Relaxed structures from a DFT study of one Mo atom on free-standing monolayer 1H-MoSe2 with two Se vacancies, one in each face and as close as they can be

They can include metastable forms and reference structures, such as a clean host or a free molecule. Learned potentials proposed many of the starting structures, and made any amorphous part.

A slab (Mo28Se52), relaxed in r2SCAN+rVV10:
80
Lattice="14.8664 8.5831 0 -14.8664 8.5831 0 0 0 17" pbc="T T F"
Se -11.486 8.504 6.755
Se 11.479 8.504 6.754
Se -1.625 2.764 6.908
Se 1.621 2.764 6.908
Se -6.583 5.715 6.871
Se -3.281 5.684 6.9
Se -0.002 5.66 6.932
Se 3.276 5.683 6.9
Se 6.578 5.715 6.871
Se -8.213 8.566 6.858
Se -4.912 8.579 6.888
Se -1.634 8.574 6.915
Se 1.629 8.574 6.915
Se 4.907 8.578 6.887
Se 8.207 8.566 6.858
Se -9.912 11.434 6.864
Se -6.591 11.437 6.873
Se 6.587 11.437 6.872
Se 9.906 11.435 6.863
Se -3.265 11.483 6.904
Se -0.002 11.503 6.923
Se 3.26 11.483 6.903
Se -4.97 14.29 6.883
Se 4.965 14.29 6.882
Se -1.595 14.471 6.947
Se 1.591 14.47 6.947
Mo -3.308 3.756 8.543
Mo 3.303 3.756 8.543
Mo -11.513 6.717 8.547
Mo -8.235 6.664 8.526
Mo -4.933 6.658 8.543
Mo 4.928 6.658 8.543
Mo 8.23 6.664 8.527
Mo 11.508 6.717 8.547
Mo -13.057 9.389 8.508
Mo 13.05 9.389 8.508
Mo -9.877 9.513 8.497
Mo -6.581 9.527 8.529
Mo 6.576 9.527 8.529
Mo 9.871 9.513 8.497
Mo -8.258 12.386 8.525
Mo -4.956 12.396 8.543
Mo 4.951 12.396 8.542
Mo 8.253 12.386 8.524
Mo -0.002 3.742 8.595
Mo -1.644 6.644 8.572
Mo 1.639 6.644 8.572
Mo -3.281 9.551 8.556
Mo -0.002 9.558 8.57
Mo 3.277 9.551 8.556
Mo -1.641 12.483 8.567
Mo 1.636 12.483 8.567
Mo -0.001 15.501 8.667
Mo -0.005 0.497 10.029
Se -1.654 2.725 10.232
Se 1.649 2.725 10.232
Se -9.879 5.716 10.197
Se -6.595 5.707 10.189
Se -3.304 5.672 10.208
Se -0.002 5.68 10.233
Se 3.299 5.673 10.209
Se 6.591 5.707 10.189
Se 9.874 5.715 10.198
Se -11.489 8.567 10.225
Se -8.232 8.574 10.177
Se -4.936 8.578 10.197
Se -1.647 8.581 10.219
Se 1.643 8.581 10.219
Se 4.932 8.578 10.197
Se 8.227 8.574 10.177
Se 11.482 8.567 10.225
Se -9.887 11.411 10.175
Se -6.605 11.433 10.189
Se 6.6 11.433 10.189
Se 9.882 11.411 10.175
Se -3.288 11.48 10.208
Se -0.002 11.502 10.214
Se 3.283 11.48 10.208
Se -1.641 14.442 10.246
Se 1.637 14.442 10.246

A slab (Mo28Se52), relaxed in r2SCAN+rVV10:
80
Lattice="14.8664 8.5831 0 -14.8664 8.5831 0 0 0 17" pbc="T T F"
Se 1.623 2.992 6.756
Se -1.763 14.299 6.753
Se -1.539 2.75 6.949
Se -4.905 2.855 6.923
Se 4.948 2.891 6.865
Se -6.625 5.733 6.915
Se -3.291 5.69 6.904
Se 9.89 5.743 6.883
Se -9.965 5.777 6.932
Se -0.008 5.762 6.883
Se 3.312 5.796 6.859
Se 6.609 5.765 6.873
Se -11.659 8.63 6.907
Se -8.305 8.604 6.9
Se -4.983 8.569 6.888
Se -1.668 8.594 6.873
Se 1.658 8.633 6.872
Se 4.973 8.649 6.888
Se 8.311 8.623 6.904
Se 11.733 8.574 6.946
Se -6.627 11.448 6.872
Se -3.344 11.433 6.859
Se -0.01 11.471 6.864
Se 3.281 11.51 6.9
Se 6.608 11.49 6.915
Se 1.581 14.405 6.91
Mo 1.607 1.187 8.508
Mo 6.598 3.848 8.525
Mo 0.061 3.862 8.548
Mo 3.301 3.881 8.498
Mo -1.655 6.698 8.543
Mo 1.654 6.728 8.527
Mo 4.96 6.729 8.53
Mo 8.257 6.702 8.543
Mo -6.635 9.548 8.544
Mo -3.327 9.54 8.53
Mo -9.961 9.591 8.544
Mo -0.013 9.564 8.525
Mo 3.299 9.591 8.544
Mo -4.98 12.404 8.527
Mo -1.692 12.402 8.497
Mo 1.598 12.451 8.543
Mo -3.296 15.217 8.548
Mo -0.213 15.219 8.508
Mo -6.59 3.828 8.57
Mo -3.237 3.784 8.567
Mo -11.624 6.738 8.596
Mo -8.292 6.707 8.572
Mo -4.956 6.67 8.556
Mo 9.99 9.529 8.567
Mo 6.631 9.575 8.556
Mo 4.931 12.447 8.572
Mo -1.445 0.854 8.667
Mo -14.439 8.357 10.029
Se -1.54 2.804 10.247
Se -4.907 2.855 10.214
Se 4.94 2.924 10.176
Se 1.676 2.958 10.224
Se -6.613 5.741 10.219
Se -3.282 5.711 10.208
Se 9.886 5.72 10.198
Se -9.948 5.767 10.234
Se 0.011 5.778 10.198
Se 3.309 5.776 10.178
Se 6.599 5.755 10.19
Se 11.686 8.55 10.246
Se -8.303 8.63 10.209
Se -4.971 8.591 10.197
Se -1.664 8.608 10.19
Se 1.645 8.627 10.19
Se 4.96 8.628 10.197
Se 8.298 8.605 10.208
Se -11.68 8.675 10.234
Se -3.328 11.447 10.178
Se -6.628 11.463 10.19
Se -0.043 11.462 10.175
Se 3.26 11.496 10.209
Se 6.607 11.475 10.219
Se -1.707 14.27 10.225
Se 1.533 14.401 10.232

A slab (Mo28Se52), relaxed in r2SCAN+rVV10:
80
Lattice="14.8664 8.5831 0 -14.8664 8.5831 0 0 0 17" pbc="T T F"
Se -1.625 2.969 6.754
Se 1.757 14.276 6.755
Se 1.536 2.726 6.948
Se 4.903 2.831 6.922
Se -4.949 2.867 6.863
Se -9.894 5.72 6.882
Se -6.612 5.741 6.871
Se 0.006 5.739 6.882
Se 3.289 5.666 6.903
Se 6.624 5.709 6.914
Se -3.315 5.772 6.857
Se 9.963 5.753 6.931
Se 4.981 8.546 6.887
Se -11.736 8.551 6.946
Se -8.315 8.599 6.902
Se -4.976 8.625 6.886
Se -1.66 8.609 6.87
Se 1.666 8.571 6.871
Se 8.304 8.58 6.899
Se 11.66 8.606 6.908
Se 0.007 11.447 6.863
Se 3.341 11.411 6.857
Se 6.625 11.425 6.87
Se -6.611 11.466 6.913
Se -3.285 11.485 6.899
Se -1.585 14.378 6.907
Mo -1.605 1.166 8.509
Mo -6.6 3.824 8.523
Mo -0.064 3.838 8.547
Mo -3.303 3.857 8.496
Mo -8.26 6.678 8.541
Mo -4.963 6.705 8.528
Mo -1.656 6.704 8.525
Mo 1.653 6.674 8.542
Mo 0.011 9.539 8.524
Mo 3.325 9.517 8.528
Mo 6.633 9.524 8.542
Mo -3.302 9.566 8.542
Mo 9.96 9.567 8.543
Mo -1.602 12.426 8.542
Mo 1.688 12.378 8.496
Mo 4.977 12.38 8.526
Mo 0.204 15.194 8.508
Mo 3.292 15.194 8.547
Mo 3.235 3.76 8.566
Mo 6.587 3.804 8.569
Mo 4.953 6.647 8.555
Mo 8.29 6.683 8.571
Mo 11.624 6.711 8.595
Mo -9.992 9.506 8.566
Mo -6.633 9.551 8.554
Mo -4.934 12.422 8.571
Mo 1.442 0.831 8.668
Mo 14.438 8.336 10.031
Se 1.538 2.781 10.246
Se 4.904 2.832 10.213
Se -4.942 2.9 10.174
Se -1.679 2.936 10.224
Se -6.601 5.731 10.188
Se 3.28 5.688 10.207
Se 6.611 5.717 10.217
Se 9.946 5.743 10.232
Se -3.312 5.752 10.176
Se -0.013 5.755 10.197
Se -11.688 8.526 10.246
Se -8.3 8.581 10.207
Se -4.963 8.604 10.195
Se -1.648 8.602 10.188
Se 1.662 8.584 10.188
Se 4.969 8.567 10.195
Se 8.302 8.606 10.208
Se 11.68 8.65 10.232
Se 0.04 11.437 10.174
Se 3.325 11.423 10.176
Se 6.626 11.439 10.188
Se -6.61 11.451 10.217
Se -3.264 11.47 10.207
Se 1.702 14.247 10.224
Se 4.977 14.279 10.197
Se -1.537 14.373 10.233

A slab (Mo28Se52, net moment 2 μB), relaxed in r2SCAN+rVV10:
80
Lattice="14.8664 8.5831 0 -14.8664 8.5831 0 0 0 17" pbc="T T F"
Se -11.491 8.503 6.755
Se 11.476 8.5 6.754
Se -1.628 2.76 6.909
Se 1.617 2.762 6.907
Se -6.587 5.712 6.872
Se -3.284 5.68 6.901
Se -0.006 5.658 6.932
Se 3.272 5.681 6.9
Se 6.574 5.712 6.871
Se -8.217 8.563 6.858
Se -4.917 8.575 6.888
Se -1.638 8.571 6.915
Se 1.625 8.572 6.915
Se 4.903 8.576 6.888
Se 8.204 8.563 6.858
Se -9.916 11.432 6.864
Se -6.596 11.434 6.873
Se 6.583 11.434 6.873
Se 9.903 11.432 6.864
Se -3.269 11.479 6.904
Se -0.007 11.5 6.923
Se 3.256 11.481 6.904
Se -4.974 14.287 6.882
Se 4.96 14.288 6.882
Se -1.601 14.467 6.946
Se 1.586 14.468 6.948
Mo -3.311 3.752 8.543
Mo 3.299 3.753 8.543
Mo -11.518 6.715 8.547
Mo -8.239 6.661 8.527
Mo -4.937 6.655 8.544
Mo 4.924 6.656 8.543
Mo 8.226 6.661 8.527
Mo 11.504 6.714 8.547
Mo -13.062 9.389 8.509
Mo 13.047 9.384 8.508
Mo -9.882 9.511 8.497
Mo -6.586 9.524 8.53
Mo 6.572 9.524 8.529
Mo 9.868 9.51 8.497
Mo -8.262 12.383 8.525
Mo -4.96 12.393 8.543
Mo 4.946 12.394 8.543
Mo 8.249 12.383 8.525
Mo -0.005 3.739 8.595
Mo -1.648 6.64 8.572
Mo 1.635 6.641 8.572
Mo -3.286 9.548 8.556
Mo 3.273 9.549 8.556
Mo -0.007 9.555 8.57
Mo -1.646 12.479 8.567
Mo 1.632 12.48 8.567
Mo -0.009 15.497 8.667
Mo -0.01 0.491 10.03
Se -1.656 2.721 10.232
Se 1.646 2.723 10.233
Se -9.884 5.713 10.198
Se -6.6 5.704 10.19
Se -3.308 5.669 10.209
Se -0.006 5.676 10.234
Se 3.295 5.67 10.209
Se 6.586 5.704 10.19
Se 9.87 5.712 10.198
Se -11.493 8.565 10.224
Se -8.237 8.571 10.177
Se -4.941 8.575 10.197
Se -1.652 8.578 10.219
Se 1.639 8.578 10.219
Se 4.928 8.576 10.197
Se 8.223 8.571 10.177
Se 11.479 8.563 10.225
Se -9.891 11.409 10.175
Se -6.61 11.43 10.189
Se 6.596 11.431 10.189
Se 9.878 11.408 10.175
Se -3.292 11.477 10.208
Se -0.007 11.499 10.214
Se 3.279 11.478 10.208
Se -1.646 14.438 10.246
Se 1.631 14.44 10.246
